Relaxed surfaces of Zr2HfC2 (C2/c)

Miller indices refer to the conventional cell with roughly a = 5.7 Å, b = 9.9 Å, c = 5.7 Å, beta = 109.5°. A slab's termination, or an adsorbate's site, needn't be the most stable one. Unless it was free, the lattice is the bulk crystal's, which may come from another functional.

A (10-1) slab (16 C, 8 Hf and 16 Zr atoms), relaxed in RPBE:
40
Lattice="6.7072 0 0 0 10.0346 0 0 0 22.0583" pbc="T T F"
C 0.829 0.826 7.505
C 4.201 0.829 7.535
C 0.847 4.188 7.535
C 4.182 4.191 7.505
Zr 2.515 2.504 7.607
Zr 5.868 2.513 7.607
Hf 2.515 5.676 7.62
Zr 5.868 5.69 7.596
Zr 2.514 9.362 7.596
Hf 5.868 9.376 7.62
C 2.507 5.814 9.818
C 5.876 5.816 9.834
Zr 0.838 7.534 9.82
Zr 4.192 7.518 9.82
C 2.523 9.236 9.834
C 5.861 9.238 9.818
Zr 0.841 0.748 9.9
Hf 4.189 0.723 9.9
Hf 0.836 4.294 9.9
Zr 4.195 4.27 9.9
C 0.846 0.796 12.24
C 4.184 0.799 12.224
Zr 2.515 2.516 12.238
Zr 5.869 2.501 12.238
C 0.831 4.219 12.224
C 4.2 4.221 12.24
Hf 5.872 5.74 12.158
Zr 2.512 5.765 12.158
Hf 2.518 9.312 12.158
Zr 5.866 9.287 12.158
Hf 0.839 0.659 14.439
Hf 4.192 4.358 14.439
Zr 4.193 0.672 14.463
Zr 0.839 4.345 14.463
C 5.86 5.847 14.524
Zr 0.839 7.521 14.451
Zr 4.193 7.531 14.451
C 2.506 9.205 14.524
C 2.525 5.843 14.553
C 5.879 9.209 14.553

A (10-1) slab with CO added as an adsorbate (17 C, 8 Hf, 1 O and 16 Zr atoms), relaxed in RPBE with the first 20 atoms held:
42
Lattice="6.7072 0 0 0 10.0346 0 0 0 22.0583" pbc="T T F"
C 0.829 0.826 6.255
C 4.201 0.829 6.285
C 0.847 4.188 6.285
C 4.182 4.191 6.255
Zr 5.868 5.69 6.346
Zr 2.514 9.362 6.346
Zr 2.515 2.504 6.357
Zr 5.868 2.513 6.357
Hf 2.515 5.676 6.37
Hf 5.868 9.376 6.37
C 2.507 5.814 8.568
C 5.876 5.816 8.584
Zr 0.838 7.534 8.57
Zr 4.192 7.518 8.57
C 2.523 9.236 8.584
C 5.861 9.238 8.568
Zr 0.841 0.748 8.65
Hf 4.189 0.723 8.65
Hf 0.836 4.294 8.65
Zr 4.195 4.27 8.65
Zr 2.511 5.758 10.927
Hf 5.872 5.757 10.901
Hf 2.505 9.318 10.93
Zr 5.863 9.273 10.903
C 0.839 0.799 10.988
C 4.184 0.796 10.975
Zr 2.511 2.52 10.964
Zr 5.893 2.502 11.04
C 0.829 4.223 10.97
C 4.206 4.218 10.991
Hf 0.758 0.735 13.236
Zr 4.22 0.717 13.21
Hf 4.241 4.314 13.188
Zr 0.778 4.257 13.254
C 2.508 5.864 13.327
C 5.852 5.865 13.256
Zr 0.839 7.519 13.273
Zr 4.164 7.529 13.266
C 2.478 9.195 13.303
C 5.851 9.194 13.284
C 5.776 2.524 13.438
O 0.219 2.47 14.394
